Relaxed structures: F-43m ZnTe(110) on I4/mmm La2O2Te(103)

4 cells of ZnTe(110) on 3 of La2O2Te(103), with [1-11] along [3-3-1]; the film is strained by +4.4% and +1.4% in the plane and −1.4% along its normal. The learned potential PET-MAD placed the film on the substrate, for up to three pairs of terminations. DFT then relaxed up to 6 Å on each side of the interface, with the rest of the substrate held and the rest of the film rigid, and the same atoms of each slab alone.

The interface (42 La, 42 O, 57 Te and 36 Zn atoms), relaxed in r2SCAN+rVV10:
177
Lattice="-6.1695 -8.9872 0 6.1695 -8.9872 0 0 0 51.84" pbc="T T F"
O -2.055 -13.928 6.692
O 2.058 -13.928 6.692
O 0.001 -4.941 6.692
La -0.006 -13.069 7.392
Te -2.063 -10.045 7.358
Te 2.049 -10.045 7.358
La -4.116 -7.216 7.362
La -0.003 -7.216 7.362
La 4.11 -7.216 7.362
La -2.062 -4.082 7.392
La 2.051 -4.082 7.392
Te -0.007 -1.058 7.358
O -0.001 -15.304 8.107
O -2.057 -6.317 8.107
O 2.056 -6.317 8.107
O -4.112 -7.657 9.62
O 0.001 -7.657 9.62
O 4.114 -7.657 9.62
La -4.115 -9.977 10.227
La -0.002 -9.977 10.227
La 4.111 -9.977 10.227
Te -2.056 -12.877 10.302
Te 2.057 -12.877 10.302
Te 0 -3.889 10.302
La -0.001 -15.802 10.458
La -2.058 -6.815 10.458
La 2.055 -6.815 10.458
O -2.057 -9.073 11.084
O 2.056 -9.073 11.084
O 0 -0.086 11.084
O -4.113 -10.468 12.562
O 0 -10.468 12.562
O 4.113 -10.468 12.562
La 0 -12.749 13.237
La -2.057 -3.762 13.237
La 2.057 -3.762 13.237
Te -4.113 -6.681 13.31
Te 0 -6.681 13.31
Te 4.113 -6.681 13.31
La -2.056 -9.599 13.383
La 2.056 -9.599 13.383
La 0 -0.612 13.383
O -2.057 -11.88 14.058
O 2.057 -11.88 14.058
O 0 -2.893 14.058
O 0 -13.292 15.553
O -2.057 -4.305 15.553
O 2.057 -4.305 15.553
La 0 -15.573 16.228
La -2.057 -6.586 16.228
La 2.057 -6.586 16.228
Te -4.113 -9.504 16.301
Te 0 -9.504 16.301
Te 4.113 -9.504 16.301
La -2.057 -12.423 16.374
La 2.057 -12.423 16.374
La 0 -3.435 16.374
O -2.056 -14.704 17.049
O 2.057 -14.704 17.049
O 0 -5.716 17.049
O 0 -16.115 18.544
O -2.056 -7.128 18.544
O 2.056 -7.128 18.544
La -2.057 -9.409 19.219
La 2.057 -9.409 19.219
La 0 -0.422 19.219
Te 0 -12.328 19.292
Te -2.056 -3.34 19.292
Te 2.057 -3.34 19.292
La -4.113 -6.259 19.365
La 0 -6.259 19.365
La 4.113 -6.259 19.365
O -4.113 -8.54 20.039
O 0 -8.54 20.039
O 4.113 -8.54 20.039
O -2.048 -9.976 21.49
O 2.063 -9.937 21.531
O -0.008 -0.928 21.551
La -0.006 -3.222 22.15
La -2.023 -12.235 22.218
La 2.05 -12.211 22.216
Te -2.062 -6.104 22.22
Te 2.08 -6.135 22.336
Te -0.012 -15.189 22.447
La -4.076 -9.062 22.358
La -0.021 -9.063 22.361
La 4.099 -9.047 22.36
O -4.089 -11.365 22.946
O 0.001 -11.37 23.049
O 4.105 -11.32 23
O 2.026 -12.716 24.548
O 0.024 -3.717 24.462
O -2.009 -12.781 24.617
Te -2.019 -8.96 25.05
La -0.023 -6.003 25.128
La -4.114 -11.795 25.24
Te 1.959 -8.917 25.22
La -3.995 -6.011 25.218
La 4.13 -11.848 25.302
La 0.02 -11.775 25.388
La -2.012 -14.934 25.457
Te -6.128 -9.043 25.612
O -1.986 -5.136 25.754
O 1.925 -5.076 26.093
O 0.085 -14.053 26.312
Zn -4.859 -9.273 28.027
Zn 1.763 -9.262 27.995
Zn 0.914 -14.033 28.133
Zn 1.91 -4.855 28.128
Te 2.59 -11.752 28.219
Te -3.113 -11.442 28.232
Te -3.509 -7.04 28.25
Te 3.223 -7.111 28.363
Te -0.132 -9.219 30.034
Te -0.135 -4.83 29.973
Zn -1.684 -7.022 30.17
Zn -1.734 -2.668 30.187
Te -0.217 -0.441 30.208
Te -0.31 -13.781 30.383
Zn -1.604 -11.428 30.373
Zn 4.6 -7.145 30.52
Zn 1.35 -4.812 32.234
Zn 1.463 -13.812 32.346
Te 2.897 -11.561 32.333
Zn -4.763 -9.328 32.305
Zn 1.363 -9.318 32.258
Te -3.25 -7.077 32.317
Te -3.295 -11.554 32.37
Te 2.824 -7.075 32.42
Te -0.181 -13.81 34.436
Zn -1.673 -11.562 34.437
Te -0.181 -9.316 34.436
Zn -1.673 -7.069 34.437
Zn 4.496 -7.069 34.437
Te -0.181 -4.822 34.436
Zn -1.673 -2.575 34.437
Te -0.181 -0.329 34.436
Zn 1.411 -13.809 36.558
Te -3.266 -11.563 36.557
Te 2.904 -11.563 36.557
Zn -4.758 -9.315 36.558
Zn 1.411 -9.316 36.558
Te -3.266 -7.069 36.557
Te 2.904 -7.069 36.557
Zn 1.411 -4.822 36.558
Te -0.181 -13.81 38.678
Zn -1.673 -11.562 38.679
Te -0.181 -9.316 38.678
Zn -1.673 -7.069 38.679
Zn 4.496 -7.069 38.679
Te -0.181 -4.822 38.678
Zn -1.673 -2.575 38.679
Te -0.181 -0.329 38.678
Zn 1.421 -13.802 40.778
Te -3.256 -11.556 40.805
Te 2.914 -11.556 40.805
Zn -4.749 -9.309 40.778
Zn 1.421 -9.309 40.778
Te -3.256 -7.062 40.805
Te 2.914 -7.062 40.805
Zn 1.421 -4.815 40.778
Te -0.189 -13.794 42.901
Te -0.189 -9.3 42.901
Te -0.189 -4.806 42.901
Te -0.189 -0.313 42.901
Zn -1.675 -11.546 42.966
Zn -1.675 -7.052 42.966
Zn 4.495 -7.052 42.966
Zn -1.675 -2.558 42.966
Zn 1.88 -13.793 44.479
Zn -4.29 -9.3 44.479
Zn 1.88 -9.3 44.479
Zn 1.88 -4.806 44.479
Te -3.123 -11.547 45.166
Te 3.047 -11.547 45.166
Te -3.123 -7.053 45.166
Te 3.047 -7.053 45.166

The strained slab of F-43m ZnTe(110) alone (36 Te and 36 Zn atoms), relaxed in r2SCAN+rVV10:
72
Lattice="-6.1695 -8.9872 0 6.1695 -8.9872 0 0 0 30.24" pbc="T T F"
Te -3.122 -11.555 6.515
Te 3.045 -11.554 6.51
Te -3.126 -7.062 6.513
Te 3.046 -7.061 6.512
Zn 1.88 -13.802 7.198
Zn -4.289 -9.31 7.201
Zn 1.88 -9.307 7.198
Zn 1.882 -4.814 7.201
Zn -1.671 -11.555 8.714
Zn -1.673 -7.062 8.712
Zn 4.497 -7.061 8.712
Zn -1.674 -2.57 8.711
Te -0.186 -13.803 8.779
Te -0.186 -9.309 8.78
Te -0.188 -4.817 8.781
Te -0.19 -0.325 8.78
Zn 1.427 -13.812 10.901
Te -3.25 -11.564 10.875
Te 2.92 -11.565 10.875
Zn -4.744 -9.318 10.9
Zn 1.426 -9.318 10.901
Te -3.249 -7.072 10.874
Te 2.92 -7.071 10.874
Zn 1.426 -4.824 10.901
Te -0.177 -13.819 13
Zn -1.67 -11.572 13.001
Te -0.177 -9.325 13
Zn -1.67 -7.078 13.001
Zn 4.5 -7.078 13.001
Te -0.177 -4.832 13
Zn -1.67 -2.584 13.001
Te -0.177 -0.338 13
Zn 1.415 -13.819 15.122
Te -3.262 -11.572 15.121
Te 2.908 -11.572 15.121
Zn -4.754 -9.325 15.122
Zn 1.415 -9.325 15.122
Te -3.262 -7.079 15.121
Te 2.908 -7.079 15.121
Zn 1.415 -4.831 15.122
Te -0.177 -13.819 17.242
Zn -1.67 -11.572 17.243
Te -0.177 -9.325 17.242
Zn -1.67 -7.078 17.243
Zn 4.5 -7.078 17.243
Te -0.177 -4.832 17.242
Zn -1.67 -2.584 17.243
Te -0.177 -0.338 17.242
Zn 1.425 -13.812 19.342
Zn -4.745 -9.318 19.342
Zn 1.425 -9.318 19.342
Zn 1.425 -4.824 19.342
Te -3.252 -11.565 19.37
Te 2.918 -11.565 19.37
Te -3.252 -7.072 19.37
Te 2.918 -7.072 19.37
Te -0.185 -13.803 21.465
Zn -1.671 -11.555 21.531
Te -0.185 -9.309 21.465
Zn -1.671 -7.061 21.531
Zn 4.499 -7.061 21.531
Te -0.185 -4.816 21.465
Zn -1.671 -2.568 21.531
Te -0.185 -0.322 21.465
Zn 1.884 -13.802 23.043
Zn -4.286 -9.309 23.043
Zn 1.884 -9.309 23.043
Zn 1.884 -4.815 23.043
Te -3.119 -11.556 23.73
Te 3.051 -11.556 23.73
Te -3.119 -7.062 23.73
Te 3.051 -7.062 23.73
